Relaxed structures from a DFT study of Mo(CH2CHCH2)Cp(CO)2 adsorbed on Mo(110) precovered with 1.7 CH2CHCH2 per nm²

They can include metastable forms and reference structures, such as a clean host or a free molecule. Learned potentials proposed many of the starting structures, and made any amorphous part.

A slab (C9H15Mo100), relaxed in rev-vdW-DF2 with the first 50 atoms held:
124
Lattice="13.6343 0 0 -4.5448 12.8545 0 0 0 25" pbc="T T F"
Mo 0 0 6
Mo 2.727 0 6
Mo 5.454 0 6
Mo 8.181 0 6
Mo 10.907 0 6
Mo -0.909 2.571 6
Mo 1.818 2.571 6
Mo 4.545 2.571 6
Mo 7.272 2.571 6
Mo 9.998 2.571 6
Mo -1.818 5.142 6
Mo 0.909 5.142 6
Mo 3.636 5.142 6
Mo 6.363 5.142 6
Mo 9.089 5.142 6
Mo -2.727 7.713 6
Mo 0 7.713 6
Mo 2.727 7.713 6
Mo 5.454 7.713 6
Mo 8.181 7.713 6
Mo -3.636 10.284 6
Mo -0.909 10.284 6
Mo 1.818 10.284 6
Mo 4.545 10.284 6
Mo 7.272 10.284 6
Mo 0.909 1.286 8.226
Mo 3.636 1.286 8.226
Mo 6.363 1.286 8.226
Mo 9.089 1.286 8.226
Mo 11.816 1.286 8.226
Mo 0 3.856 8.226
Mo 2.727 3.856 8.226
Mo 5.454 3.856 8.226
Mo 8.181 3.856 8.226
Mo 10.907 3.856 8.226
Mo -0.909 6.427 8.226
Mo 1.818 6.427 8.226
Mo 4.545 6.427 8.226
Mo 7.272 6.427 8.226
Mo 9.999 6.427 8.226
Mo -1.818 8.998 8.226
Mo 0.909 8.998 8.226
Mo 3.636 8.998 8.226
Mo 6.363 8.998 8.226
Mo 9.089 8.998 8.226
Mo -2.727 11.569 8.226
Mo 0 11.569 8.226
Mo 2.727 11.569 8.226
Mo 5.454 11.569 8.226
Mo 8.181 11.569 8.226
Mo 1.816 2.573 10.433
Mo 7.276 2.57 10.447
Mo -2.726 7.712 10.446
Mo -0.913 10.285 10.445
Mo 0.913 12.853 10.441
Mo 2.718 0.015 10.466
Mo 10.916 0.011 10.459
Mo 4.539 2.58 10.464
Mo 9.989 2.578 10.455
Mo 12.723 2.569 10.475
Mo 0.912 5.129 10.473
Mo 6.357 5.146 10.466
Mo 9.085 5.14 10.453
Mo 11.806 5.141 10.453
Mo 3.636 5.163 10.453
Mo 0.003 7.718 10.452
Mo 2.722 7.713 10.451
Mo 5.453 7.729 10.457
Mo 8.186 7.706 10.457
Mo 1.817 10.276 10.454
Mo 4.534 10.281 10.456
Mo 7.262 10.278 10.459
Mo 9.998 10.274 10.457
Mo 9.087 12.837 10.454
Mo 3.651 12.851 10.462
Mo 3.643 1.238 12.618
Mo 6.303 1.313 12.595
Mo 9.058 1.286 12.621
Mo 11.773 1.313 12.59
Mo 5.494 3.819 12.611
Mo 8.18 3.846 12.608
Mo -0.033 3.92 12.62
Mo 10.909 3.874 12.606
Mo 4.529 6.393 12.622
Mo 7.288 6.421 12.589
Mo 9.993 6.43 12.607
Mo -0.975 6.471 12.588
Mo 1.719 6.478 12.617
Mo -1.817 9.007 12.614
Mo 0.912 9.007 12.61
Mo 3.652 9.015 12.622
Mo 6.416 8.962 12.598
Mo 9.107 9.009 12.596
Mo -2.617 11.537 12.624
Mo 0.055 11.541 12.595
Mo 8.23 11.589 12.627
Mo 2.674 11.655 12.625
Mo 0.884 1.288 12.674
Mo 2.741 3.87 12.676
Mo 5.453 11.537 12.686
C 13.092 0.41 14.366
C 4.169 4.728 14.371
C 5.121 9.892 14.363
C 1.945 0.307 14.461
C 1.681 4.859 14.457
C 4.173 12.197 14.48
H 4.271 5.845 14.635
H 4.104 9.424 14.63
H 8.468 12.147 14.632
H 1.731 5.98 14.667
H 3.132 11.776 14.685
H -2.643 12.041 14.677
H 12.201 0.931 14.804
C 0.717 1.015 14.815
C 2.899 4.142 14.817
H 5.049 4.199 14.817
H 5.919 9.233 14.796
C 5.254 11.279 14.825
H 2.871 0.702 14.928
H 0.75 4.474 14.924
H 8.779 0.342 14.953
H 0.714 1.842 15.53
H 2.892 3.314 15.53
H 6.039 11.557 15.533

A slab (C9H15Mo100), relaxed in rev-vdW-DF2 with the first 50 atoms held:
124
Lattice="13.6343 0 0 -4.5448 12.8545 0 0 0 25" pbc="T T F"
Mo 0 0 6
Mo 2.727 0 6
Mo 5.454 0 6
Mo 8.181 0 6
Mo 10.907 0 6
Mo -0.909 2.571 6
Mo 1.818 2.571 6
Mo 4.545 2.571 6
Mo 7.272 2.571 6
Mo 9.998 2.571 6
Mo -1.818 5.142 6
Mo 0.909 5.142 6
Mo 3.636 5.142 6
Mo 6.363 5.142 6
Mo 9.089 5.142 6
Mo -2.727 7.713 6
Mo 0 7.713 6
Mo 2.727 7.713 6
Mo 5.454 7.713 6
Mo 8.181 7.713 6
Mo -3.636 10.284 6
Mo -0.909 10.284 6
Mo 1.818 10.284 6
Mo 4.545 10.284 6
Mo 7.272 10.284 6
Mo 0.909 1.286 8.226
Mo 3.636 1.286 8.226
Mo 6.363 1.286 8.226
Mo 9.089 1.286 8.226
Mo 11.816 1.286 8.226
Mo 0 3.856 8.226
Mo 2.727 3.856 8.226
Mo 5.454 3.856 8.226
Mo 8.181 3.856 8.226
Mo 10.907 3.856 8.226
Mo -0.909 6.427 8.226
Mo 1.818 6.427 8.226
Mo 4.545 6.427 8.226
Mo 7.272 6.427 8.226
Mo 9.999 6.427 8.226
Mo -1.818 8.998 8.226
Mo 0.909 8.998 8.226
Mo 3.636 8.998 8.226
Mo 6.363 8.998 8.226
Mo 9.089 8.998 8.226
Mo -2.727 11.569 8.226
Mo 0 11.569 8.226
Mo 2.727 11.569 8.226
Mo 5.454 11.569 8.226
Mo 8.181 11.569 8.226
Mo 1.827 2.569 10.445
Mo 4.544 2.57 10.447
Mo 7.276 2.572 10.448
Mo -2.727 7.716 10.446
Mo 2.732 7.711 10.432
Mo -0.915 10.282 10.444
Mo 0.911 12.851 10.444
Mo 2.718 0.008 10.464
Mo 8.194 -0.001 10.464
Mo 10.916 0.012 10.458
Mo -0.905 2.557 10.46
Mo 9.995 2.584 10.459
Mo -1.815 5.141 10.464
Mo 0.907 5.127 10.456
Mo 6.371 5.144 10.453
Mo 9.089 5.15 10.453
Mo 3.632 5.158 10.47
Mo 0.007 7.708 10.468
Mo 5.458 7.715 10.475
Mo 8.191 7.713 10.454
Mo 1.815 10.269 10.457
Mo 4.537 10.282 10.453
Mo 7.262 10.277 10.459
Mo 9.996 10.277 10.456
Mo 9.093 12.839 10.46
Mo 3.634 1.26 12.634
Mo 6.305 1.314 12.598
Mo 9.064 1.285 12.625
Mo 11.78 1.313 12.586
Mo 2.807 3.842 12.597
Mo 5.504 3.817 12.592
Mo 8.181 3.841 12.614
Mo 0.012 3.901 12.625
Mo 10.88 3.87 12.588
Mo 4.574 6.381 12.608
Mo 7.266 6.415 12.612
Mo 9.996 6.428 12.602
Mo -0.964 6.467 12.606
Mo -1.805 9.007 12.607
Mo 0.919 9.025 12.603
Mo 3.649 9.026 12.608
Mo 6.422 8.959 12.602
Mo 9.111 9.008 12.597
Mo -2.612 11.545 12.624
Mo 0.059 11.546 12.597
Mo 8.232 11.59 12.624
Mo 2.68 11.66 12.625
Mo 0.885 1.302 12.697
Mo 1.797 6.445 12.699
Mo 5.457 11.539 12.688
C 13.091 0.404 14.367
C 0.349 5.564 14.376
C 5.122 9.902 14.364
C 1.948 0.299 14.472
C 2.839 5.429 14.478
C 4.179 12.21 14.474
H 0.236 4.445 14.631
H 4.1 9.438 14.618
H 8.458 12.139 14.625
H 2.789 4.302 14.658
H 3.135 11.797 14.682
H -2.638 12.03 14.674
H 12.199 0.926 14.802
C 0.716 0.998 14.832
H -0.531 6.095 14.82
C 1.618 6.137 14.838
H 5.913 9.241 14.804
C 5.257 11.29 14.824
H 8.79 0.357 14.945
H 2.867 0.694 14.951
H 3.764 5.807 14.954
H 1.625 6.969 15.545
H 6.036 11.564 15.54
H 0.714 1.819 15.552

A slab (C9H15Mo100), relaxed in rev-vdW-DF2 with the first 50 atoms held:
124
Lattice="13.6343 0 0 -4.5448 12.8545 0 0 0 25" pbc="T T F"
Mo 0 0 6
Mo 2.727 0 6
Mo 5.454 0 6
Mo 8.181 0 6
Mo 10.907 0 6
Mo -0.909 2.571 6
Mo 1.818 2.571 6
Mo 4.545 2.571 6
Mo 7.272 2.571 6
Mo 9.998 2.571 6
Mo -1.818 5.142 6
Mo 0.909 5.142 6
Mo 3.636 5.142 6
Mo 6.363 5.142 6
Mo 9.089 5.142 6
Mo -2.727 7.713 6
Mo 0 7.713 6
Mo 2.727 7.713 6
Mo 5.454 7.713 6
Mo 8.181 7.713 6
Mo -3.636 10.284 6
Mo -0.909 10.284 6
Mo 1.818 10.284 6
Mo 4.545 10.284 6
Mo 7.272 10.284 6
Mo 0.909 1.286 8.226
Mo 3.636 1.286 8.226
Mo 6.363 1.286 8.226
Mo 9.089 1.286 8.226
Mo 11.816 1.286 8.226
Mo 0 3.856 8.226
Mo 2.727 3.856 8.226
Mo 5.454 3.856 8.226
Mo 8.181 3.856 8.226
Mo 10.907 3.856 8.226
Mo -0.909 6.427 8.226
Mo 1.818 6.427 8.226
Mo 4.545 6.427 8.226
Mo 7.272 6.427 8.226
Mo 9.999 6.427 8.226
Mo -1.818 8.998 8.226
Mo 0.909 8.998 8.226
Mo 3.636 8.998 8.226
Mo 6.363 8.998 8.226
Mo 9.089 8.998 8.226
Mo -2.727 11.569 8.226
Mo 0 11.569 8.226
Mo 2.727 11.569 8.226
Mo 5.454 11.569 8.226
Mo 8.181 11.569 8.226
Mo 1.823 2.569 10.427
Mo 7.279 2.558 10.436
Mo 3.637 5.158 10.45
Mo -2.717 7.713 10.439
Mo 0.01 7.712 10.446
Mo 5.449 7.73 10.437
Mo 7.265 10.274 10.443
Mo 9.091 12.84 10.45
Mo 2.725 0.011 10.473
Mo 8.192 0.004 10.458
Mo 10.919 -0.001 10.47
Mo 4.552 2.576 10.475
Mo 9.991 2.573 10.458
Mo 12.725 2.563 10.461
Mo 0.916 5.13 10.464
Mo 6.361 5.144 10.478
Mo 9.089 5.133 10.45
Mo 11.805 5.149 10.455
Mo 2.728 7.718 10.467
Mo 8.181 7.708 10.475
Mo -0.912 10.278 10.451
Mo 1.82 10.282 10.453
Mo 4.543 10.29 10.466
Mo 9.989 10.276 10.468
Mo 0.922 12.851 10.451
Mo 3.677 1.219 12.613
Mo 6.37 1.268 12.602
Mo 9.101 1.297 12.601
Mo 11.783 1.323 12.611
Mo 5.498 3.813 12.591
Mo 0.039 3.878 12.599
Mo 8.206 3.884 12.63
Mo 11.017 3.857 12.63
Mo -0.977 6.445 12.617
Mo 4.519 6.401 12.64
Mo 1.695 6.457 12.63
Mo 7.212 6.473 12.595
Mo -1.822 9 12.591
Mo 0.908 8.986 12.615
Mo 3.63 8.982 12.595
Mo 6.357 9.014 12.596
Mo 9.084 9.039 12.596
Mo -2.616 11.535 12.621
Mo 0.072 11.525 12.598
Mo 2.732 11.569 12.607
Mo 5.447 11.573 12.588
Mo 8.2 11.597 12.637
Mo 0.898 1.271 12.684
Mo 2.763 3.852 12.677
Mo 9.944 6.437 12.709
C 13.108 0.418 14.378
C 4.18 4.716 14.372
C 8.519 5.555 14.377
C 1.961 0.297 14.469
C 1.69 4.821 14.461
C 11.013 5.473 14.496
H 8.426 4.438 14.641
H 4.271 5.83 14.648
H 8.465 12.159 14.647
H 10.992 4.351 14.7
H 1.727 5.939 14.687
H -2.629 12.033 14.684
H 12.224 0.945 14.82
C 0.74 1.014 14.823
C 2.917 4.109 14.814
H 5.065 4.189 14.81
H 7.626 6.078 14.806
C 9.772 6.162 14.844
H 2.893 0.688 14.927
H 0.764 4.414 14.92
H -1.71 5.89 14.968
H 0.744 1.845 15.533
H 2.918 3.285 15.532
H 9.759 6.993 15.553

A slab (C9H15Mo100), relaxed in rev-vdW-DF2 with the first 50 atoms held:
124
Lattice="13.6343 0 0 -4.5448 12.8545 0 0 0 25" pbc="T T F"
Mo 0 0 6
Mo 2.727 0 6
Mo 5.454 0 6
Mo 8.181 0 6
Mo 10.907 0 6
Mo -0.909 2.571 6
Mo 1.818 2.571 6
Mo 4.545 2.571 6
Mo 7.272 2.571 6
Mo 9.998 2.571 6
Mo -1.818 5.142 6
Mo 0.909 5.142 6
Mo 3.636 5.142 6
Mo 6.363 5.142 6
Mo 9.089 5.142 6
Mo -2.727 7.713 6
Mo 0 7.713 6
Mo 2.727 7.713 6
Mo 5.454 7.713 6
Mo 8.181 7.713 6
Mo -3.636 10.284 6
Mo -0.909 10.284 6
Mo 1.818 10.284 6
Mo 4.545 10.284 6
Mo 7.272 10.284 6
Mo 0.909 1.286 8.226
Mo 3.636 1.286 8.226
Mo 6.363 1.286 8.226
Mo 9.089 1.286 8.226
Mo 11.816 1.286 8.226
Mo 0 3.856 8.226
Mo 2.727 3.856 8.226
Mo 5.454 3.856 8.226
Mo 8.181 3.856 8.226
Mo 10.907 3.856 8.226
Mo -0.909 6.427 8.226
Mo 1.818 6.427 8.226
Mo 4.545 6.427 8.226
Mo 7.272 6.427 8.226
Mo 9.999 6.427 8.226
Mo -1.818 8.998 8.226
Mo 0.909 8.998 8.226
Mo 3.636 8.998 8.226
Mo 6.363 8.998 8.226
Mo 9.089 8.998 8.226
Mo -2.727 11.569 8.226
Mo 0 11.569 8.226
Mo 2.727 11.569 8.226
Mo 5.454 11.569 8.226
Mo 8.181 11.569 8.226
Mo 1.835 2.568 10.439
Mo 7.269 2.567 10.443
Mo -2.708 7.711 10.446
Mo 2.718 7.709 10.446
Mo 4.535 10.289 10.448
Mo 2.72 0.005 10.463
Mo 5.457 0 10.451
Mo 8.194 0.003 10.468
Mo 10.916 0.01 10.455
Mo 4.552 2.578 10.457
Mo 9.984 2.572 10.462
Mo 12.726 2.562 10.46
Mo 0.907 5.141 10.457
Mo 3.638 5.15 10.462
Mo 6.37 5.147 10.465
Mo 9.093 5.133 10.453
Mo 11.81 5.148 10.463
Mo 0.012 7.712 10.466
Mo 5.446 7.727 10.459
Mo 8.196 7.705 10.462
Mo -0.911 10.277 10.454
Mo 1.817 10.276 10.459
Mo 7.262 10.28 10.451
Mo 9.994 10.271 10.461
Mo 9.093 12.836 10.455
Mo 3.636 1.263 12.622
Mo 6.306 1.332 12.595
Mo 9.064 1.294 12.615
Mo 11.782 1.304 12.591
Mo 0.053 3.847 12.586
Mo 11.007 3.849 12.618
Mo 2.713 3.86 12.582
Mo 5.43 3.861 12.59
Mo 8.202 3.877 12.626
Mo -0.897 6.398 12.623
Mo 1.814 6.441 12.604
Mo 4.548 6.418 12.594
Mo 7.212 6.46 12.611
Mo -1.81 8.995 12.584
Mo 0.93 8.994 12.604
Mo 3.661 9.03 12.623
Mo 6.422 8.985 12.602
Mo 9.11 9.027 12.596
Mo -2.612 11.547 12.622
Mo 0.058 11.543 12.603
Mo 8.232 11.589 12.625
Mo 2.668 11.661 12.627
Mo 0.893 1.277 12.705
Mo 9.968 6.423 12.708
Mo 5.454 11.549 12.683
C 13.087 0.393 14.374
C 8.533 5.548 14.378
C 5.124 9.909 14.366
C 1.94 0.293 14.494
C 11.024 5.454 14.496
C 4.173 12.214 14.474
H 8.436 4.43 14.635
H 4.107 9.437 14.63
H 8.454 12.127 14.631
H 10.998 4.33 14.685
H 3.13 11.798 14.683
H -2.643 12.025 14.689
H 12.192 0.913 14.805
C 0.707 0.99 14.844
H 7.639 6.068 14.81
C 9.789 6.144 14.846
H 5.92 9.252 14.805
C 5.253 11.298 14.823
H 8.783 0.362 14.941
H 2.859 0.69 14.968
H -1.693 5.856 14.968
H 0.701 1.825 15.547
H 9.78 6.983 15.545
H 6.035 11.578 15.534

A slab (C19H25Mo101O2), relaxed in rev-vdW-DF2 with the first 50 atoms held:
147
Lattice="13.6343 0 0 -4.5448 12.8545 0 0 0 25" pbc="T T F"
Mo 0 0 6
Mo 2.727 0 6
Mo 5.454 0 6
Mo 8.181 0 6
Mo 10.907 0 6
Mo -0.909 2.571 6
Mo 1.818 2.571 6
Mo 4.545 2.571 6
Mo 7.272 2.571 6
Mo 9.998 2.571 6
Mo -1.818 5.142 6
Mo 0.909 5.142 6
Mo 3.636 5.142 6
Mo 6.363 5.142 6
Mo 9.089 5.142 6
Mo -2.727 7.713 6
Mo 0 7.713 6
Mo 2.727 7.713 6
Mo 5.454 7.713 6
Mo 8.181 7.713 6
Mo -3.636 10.284 6
Mo -0.909 10.284 6
Mo 1.818 10.284 6
Mo 4.545 10.284 6
Mo 7.272 10.284 6
Mo 0.909 1.286 8.226
Mo 3.636 1.286 8.226
Mo 6.363 1.286 8.226
Mo 9.089 1.286 8.226
Mo 11.816 1.286 8.226
Mo 0 3.856 8.226
Mo 2.727 3.856 8.226
Mo 5.454 3.856 8.226
Mo 8.181 3.856 8.226
Mo 10.907 3.856 8.226
Mo -0.909 6.427 8.226
Mo 1.818 6.427 8.226
Mo 4.545 6.427 8.226
Mo 7.272 6.427 8.226
Mo 9.999 6.427 8.226
Mo -1.818 8.998 8.226
Mo 0.909 8.998 8.226
Mo 3.636 8.998 8.226
Mo 6.363 8.998 8.226
Mo 9.089 8.998 8.226
Mo -2.727 11.569 8.226
Mo 0 11.569 8.226
Mo 2.727 11.569 8.226
Mo 5.454 11.569 8.226
Mo 8.181 11.569 8.226
Mo 0.024 7.727 10.43
Mo -2.696 7.759 10.412
Mo -3.638 10.289 10.409
Mo 0.881 12.836 10.427
Mo 3.617 12.836 10.448
Mo 6.355 12.838 10.424
Mo -0.005 0.014 10.483
Mo 2.72 0.027 10.457
Mo 9.966 2.549 10.464
Mo 1.788 2.598 10.472
Mo 4.514 2.561 10.463
Mo 7.237 2.558 10.452
Mo 12.709 2.605 10.473
Mo 0.891 5.148 10.473
Mo 3.621 5.131 10.453
Mo 6.362 5.095 10.461
Mo 9.092 5.133 10.463
Mo -1.809 5.157 10.461
Mo 2.75 7.7 10.453
Mo 5.472 7.711 10.486
Mo 8.192 7.713 10.456
Mo -0.921 10.313 10.474
Mo 1.846 10.269 10.462
Mo 4.589 10.27 10.468
Mo 7.288 10.279 10.468
Mo 9.078 1.223 12.562
Mo 3.541 1.266 12.632
Mo 6.332 1.261 12.566
Mo 0.87 1.354 12.592
Mo 10.775 3.839 12.637
Mo 2.707 3.886 12.606
Mo 7.332 6.335 12.623
Mo 4.652 6.423 12.626
Mo -0.927 6.472 12.636
Mo 1.861 6.46 12.604
Mo 10.091 6.538 12.59
Mo -1.758 9.03 12.607
Mo 0.884 9.016 12.584
Mo 9.065 9.01 12.612
Mo 2.742 11.538 12.58
Mo 0.069 11.567 12.58
Mo 5.449 11.586 12.594
Mo 8.182 11.621 12.593
Mo 11.745 1.308 12.74
Mo -0.028 3.904 12.737
Mo 5.345 3.882 12.666
Mo 3.649 8.992 12.723
Mo 6.402 8.995 12.708
Mo -2.794 11.571 12.727
Mo 8.056 3.756 12.953
C 11.302 5.284 14.067
C 8.549 7.273 14.093
C 7.704 1.766 14.356
O -1.001 5.327 14.411
C 2.162 8.096 14.362
C -1.195 12.296 14.362
H 6.747 1.093 14.497
C -0.38 1.908 14.497
C 4.649 7.978 14.536
O 8.136 8.513 14.47
C 7.323 12.648 14.545
H 2.055 6.978 14.621
C -2.517 10.163 14.582
H -0.222 11.722 14.608
H 0.558 1.305 14.714
H 5.444 3.18 14.664
C 6.392 3.82 14.721
H 4.593 6.85 14.7
H -1.558 9.566 14.709
H 8.257 12.03 14.73
H 3.446 0.464 14.809
H 8.534 1.146 14.78
H 1.264 8.622 14.78
C 12.016 1.213 14.888
Mo 9.419 5.575 14.88
C 3.412 8.681 14.858
C -2.381 11.585 14.866
H -0.275 2.899 14.982
C 7.564 3.045 15.037
H 5.553 8.355 15.044
H 6.454 12.168 15.025
H -3.361 9.686 15.094
H 6.229 4.729 15.307
H 11.328 1.687 15.592
H 3.393 9.504 15.575
H -3.03 12.065 15.603
H 8.14 3.207 15.939
H 10.657 7.774 16.515
H -1.808 5.358 16.73
C 10.147 6.835 16.716
C 10.763 5.558 16.823
H 7.995 7.451 16.826
C 8.739 6.659 16.871
C 9.739 4.593 17.049
C 8.488 5.277 17.089
H 9.9 3.525 17.182
H 7.512 4.832 17.26

A slab (C19H25Mo101O2), relaxed in rev-vdW-DF2 with the first 50 atoms held:
147
Lattice="13.6343 0 0 -4.5448 12.8545 0 0 0 25" pbc="T T F"
Mo 0 0 6
Mo 2.727 0 6
Mo 5.454 0 6
Mo 8.181 0 6
Mo 10.907 0 6
Mo -0.909 2.571 6
Mo 1.818 2.571 6
Mo 4.545 2.571 6
Mo 7.272 2.571 6
Mo 9.998 2.571 6
Mo -1.818 5.142 6
Mo 0.909 5.142 6
Mo 3.636 5.142 6
Mo 6.363 5.142 6
Mo 9.089 5.142 6
Mo -2.727 7.713 6
Mo 0 7.713 6
Mo 2.727 7.713 6
Mo 5.454 7.713 6
Mo 8.181 7.713 6
Mo -3.636 10.284 6
Mo -0.909 10.284 6
Mo 1.818 10.284 6
Mo 4.545 10.284 6
Mo 7.272 10.284 6
Mo 0.909 1.286 8.226
Mo 3.636 1.286 8.226
Mo 6.363 1.286 8.226
Mo 9.089 1.286 8.226
Mo 11.816 1.286 8.226
Mo 0 3.856 8.226
Mo 2.727 3.856 8.226
Mo 5.454 3.856 8.226
Mo 8.181 3.856 8.226
Mo 10.907 3.856 8.226
Mo -0.909 6.427 8.226
Mo 1.818 6.427 8.226
Mo 4.545 6.427 8.226
Mo 7.272 6.427 8.226
Mo 9.999 6.427 8.226
Mo -1.818 8.998 8.226
Mo 0.909 8.998 8.226
Mo 3.636 8.998 8.226
Mo 6.363 8.998 8.226
Mo 9.089 8.998 8.226
Mo -2.727 11.569 8.226
Mo 0 11.569 8.226
Mo 2.727 11.569 8.226
Mo 5.454 11.569 8.226
Mo 8.181 11.569 8.226
Mo 10.903 0.003 10.45
Mo 3.642 5.149 10.441
Mo -2.716 7.742 10.414
Mo 0.005 7.734 10.418
Mo 2.714 7.696 10.441
Mo -3.625 10.294 10.431
Mo 4.565 10.296 10.437
Mo 0.901 12.834 10.408
Mo 2.718 0.016 10.467
Mo 13.61 0.019 10.45
Mo 1.787 2.604 10.463
Mo 4.519 2.565 10.46
Mo 7.244 2.563 10.46
Mo 9.949 2.551 10.456
Mo 12.714 2.577 10.499
Mo -1.803 5.146 10.451
Mo 6.373 5.11 10.481
Mo 9.087 5.122 10.473
Mo 0.906 5.152 10.501
Mo 5.462 7.703 10.48
Mo 8.206 7.694 10.469
Mo -0.902 10.289 10.451
Mo 1.84 10.283 10.471
Mo 7.296 10.283 10.464
Mo 3.627 12.85 10.465
Mo 8.199 11.595 12.55
Mo 9.126 1.196 12.593
Mo 3.656 1.284 12.577
Mo 6.326 1.265 12.571
Mo 10.806 3.789 12.622
Mo 2.693 3.851 12.646
Mo 4.586 6.44 12.621
Mo -0.895 6.501 12.622
Mo 1.826 6.471 12.582
Mo 10.101 6.473 12.573
Mo -1.79 9.042 12.584
Mo 0.977 9.008 12.595
Mo 6.386 9.004 12.56
Mo 2.686 11.528 12.59
Mo 5.393 11.544 12.637
Mo -2.794 11.59 12.571
Mo 0.919 1.328 12.717
Mo 11.804 1.302 12.651
Mo 5.369 3.936 12.651
Mo 7.338 6.436 12.709
Mo 3.672 8.968 12.749
Mo 9.065 9.003 12.719
Mo -0.056 11.597 12.702
Mo -0.092 3.92 12.766
Mo 8.063 3.769 12.912
C 11.328 5.24 14.046
C 8.744 7.256 14.187
C 7.747 1.866 14.334
C 2.393 2.133 14.396
O -0.98 5.345 14.387
C -1.519 10.662 14.363
H 6.779 1.232 14.517
C 5.183 9.637 14.451
C 0.969 10.591 14.478
C -0.091 2.195 14.583
C 3.82 7.528 14.582
H -1.604 9.539 14.608
H 0.952 9.46 14.648
H 2.471 3.244 14.677
H 5.503 3.252 14.692
C 6.433 3.912 14.698
H 4.778 6.933 14.74
O 8.791 8.491 14.695
H 6.118 9.05 14.71
H 8.578 1.244 14.764
H 3.305 1.616 14.794
H -2.423 11.157 14.798
C -0.27 11.266 14.839
C 1.157 1.487 14.859
H -0.05 3.282 14.857
Mo 9.468 5.45 14.891
C 3.95 8.952 14.889
H 5.277 10.662 14.881
H 1.885 10.996 14.949
H 12.629 1.751 15.024
C 7.635 3.163 15.012
H 2.965 7.041 15.074
H 6.274 4.83 15.276
H 1.196 0.629 15.534
H 3.29 9.422 15.621
H -0.288 12.079 15.569
H 8.157 3.275 15.955
H 10.834 7.651 16.405
H -1.679 5.208 16.647
C 10.318 6.731 16.67
C 10.902 5.439 16.782
C 8.918 6.6 16.907
H 8.198 7.412 16.877
C 9.867 4.509 17.076
H 10.003 3.439 17.218
C 8.639 5.234 17.163
H 7.657 4.823 17.382

A slab (C19H25Mo101O2), relaxed in rev-vdW-DF2 with the first 50 atoms held:
147
Lattice="13.6343 0 0 -4.5448 12.8545 0 0 0 25" pbc="T T F"
Mo 0 0 6
Mo 2.727 0 6
Mo 5.454 0 6
Mo 8.181 0 6
Mo 10.907 0 6
Mo -0.909 2.571 6
Mo 1.818 2.571 6
Mo 4.545 2.571 6
Mo 7.272 2.571 6
Mo 9.998 2.571 6
Mo -1.818 5.142 6
Mo 0.909 5.142 6
Mo 3.636 5.142 6
Mo 6.363 5.142 6
Mo 9.089 5.142 6
Mo -2.727 7.713 6
Mo 0 7.713 6
Mo 2.727 7.713 6
Mo 5.454 7.713 6
Mo 8.181 7.713 6
Mo -3.636 10.284 6
Mo -0.909 10.284 6
Mo 1.818 10.284 6
Mo 4.545 10.284 6
Mo 7.272 10.284 6
Mo 0.909 1.286 8.226
Mo 3.636 1.286 8.226
Mo 6.363 1.286 8.226
Mo 9.089 1.286 8.226
Mo 11.816 1.286 8.226
Mo 0 3.856 8.226
Mo 2.727 3.856 8.226
Mo 5.454 3.856 8.226
Mo 8.181 3.856 8.226
Mo 10.907 3.856 8.226
Mo -0.909 6.427 8.226
Mo 1.818 6.427 8.226
Mo 4.545 6.427 8.226
Mo 7.272 6.427 8.226
Mo 9.999 6.427 8.226
Mo -1.818 8.998 8.226
Mo 0.909 8.998 8.226
Mo 3.636 8.998 8.226
Mo 6.363 8.998 8.226
Mo 9.089 8.998 8.226
Mo -2.727 11.569 8.226
Mo 0 11.569 8.226
Mo 2.727 11.569 8.226
Mo 5.454 11.569 8.226
Mo 8.181 11.569 8.226
Mo 1.789 2.58 10.45
Mo 7.26 2.551 10.413
Mo 0.918 5.145 10.42
Mo 3.626 5.141 10.442
Mo 6.343 5.154 10.45
Mo 5.461 7.712 10.438
Mo 0.01 7.753 10.428
Mo -0.913 10.288 10.425
Mo 7.288 10.265 10.441
Mo 6.38 12.837 10.447
Mo 2.733 0.002 10.466
Mo 8.179 0.004 10.467
Mo 13.622 0.028 10.472
Mo 10.014 2.543 10.466
Mo 4.537 2.568 10.466
Mo 12.686 2.595 10.506
Mo 9.096 5.114 10.455
Mo -1.809 5.151 10.472
Mo -2.704 7.709 10.457
Mo 2.759 7.716 10.458
Mo 8.203 7.68 10.475
Mo -3.611 10.29 10.476
Mo 1.822 10.295 10.465
Mo 4.55 10.281 10.46
Mo 0.913 12.841 10.455
Mo 8.057 3.799 12.492
Mo 9.13 1.221 12.561
Mo 0.957 1.265 12.595
Mo 3.576 1.308 12.585
Mo 5.453 3.832 12.579
Mo 2.738 3.895 12.633
Mo -0.787 6.4 12.578
Mo 1.826 6.515 12.58
Mo 3.621 9 12.627
Mo 6.408 9.002 12.618
Mo 9.152 9.031 12.568
Mo 0.881 9.058 12.552
Mo 2.831 11.527 12.647
Mo -2.737 11.558 12.612
Mo -0.009 11.579 12.624
Mo 5.466 11.567 12.587
Mo 6.303 1.247 12.713
Mo 0.037 3.859 12.697
Mo 4.597 6.404 12.713
Mo 7.306 6.481 12.658
Mo 8.156 11.567 12.712
Mo 11.849 1.352 12.762
Mo 10.73 3.951 12.793
Mo 10.002 6.447 12.826
Mo -1.759 8.931 12.766
C 12.265 3.118 14.111
C -2.155 7.239 14.19
C 4.843 0.382 14.361
C 4.22 4.771 14.389
C 6.737 10.703 14.401
C 7.319 0.248 14.532
H 8.061 3.476 14.548
C 9.197 3.566 14.484
C 3.308 7.106 14.467
C 9.222 10.562 14.487
H 3.199 4.298 14.636
C 8.734 6.106 14.628
H 2.254 6.725 14.642
H 6.648 9.582 14.637
H 0.179 12.118 14.626
H 7.651 5.787 14.709
H 9.161 9.444 14.67
H 2.717 11.98 14.72
H 3.944 0.911 14.775
O 12.112 1.966 14.766
H 5 4.107 14.837
C 9.658 4.934 14.779
C 4.361 6.163 14.847
O -1.976 8.4 14.791
C 8.009 11.287 14.849
C 6.095 0.962 14.859
Mo -1.521 5.237 14.854
H 3.385 8.111 14.935
H -3.472 10.933 14.943
H 5.855 11.216 14.854
H 8.239 0.627 15.008
H 9.628 2.768 15.105
H 8.909 6.903 15.364
H 8.023 12.137 15.534
H 6.079 1.777 15.587
H 1.43 4.906 15.607
H 5.122 6.43 15.584
H 10.241 5 15.736
H 0.354 7.404 15.812
C 0.49 5.171 16.078
C -0.068 6.476 16.188
H -0.29 3.169 16.728
C -0.41 4.249 16.692
C -1.317 6.362 16.881
H -1.98 7.189 17.119
C -1.508 4.985 17.206
H 11.269 4.562 17.726
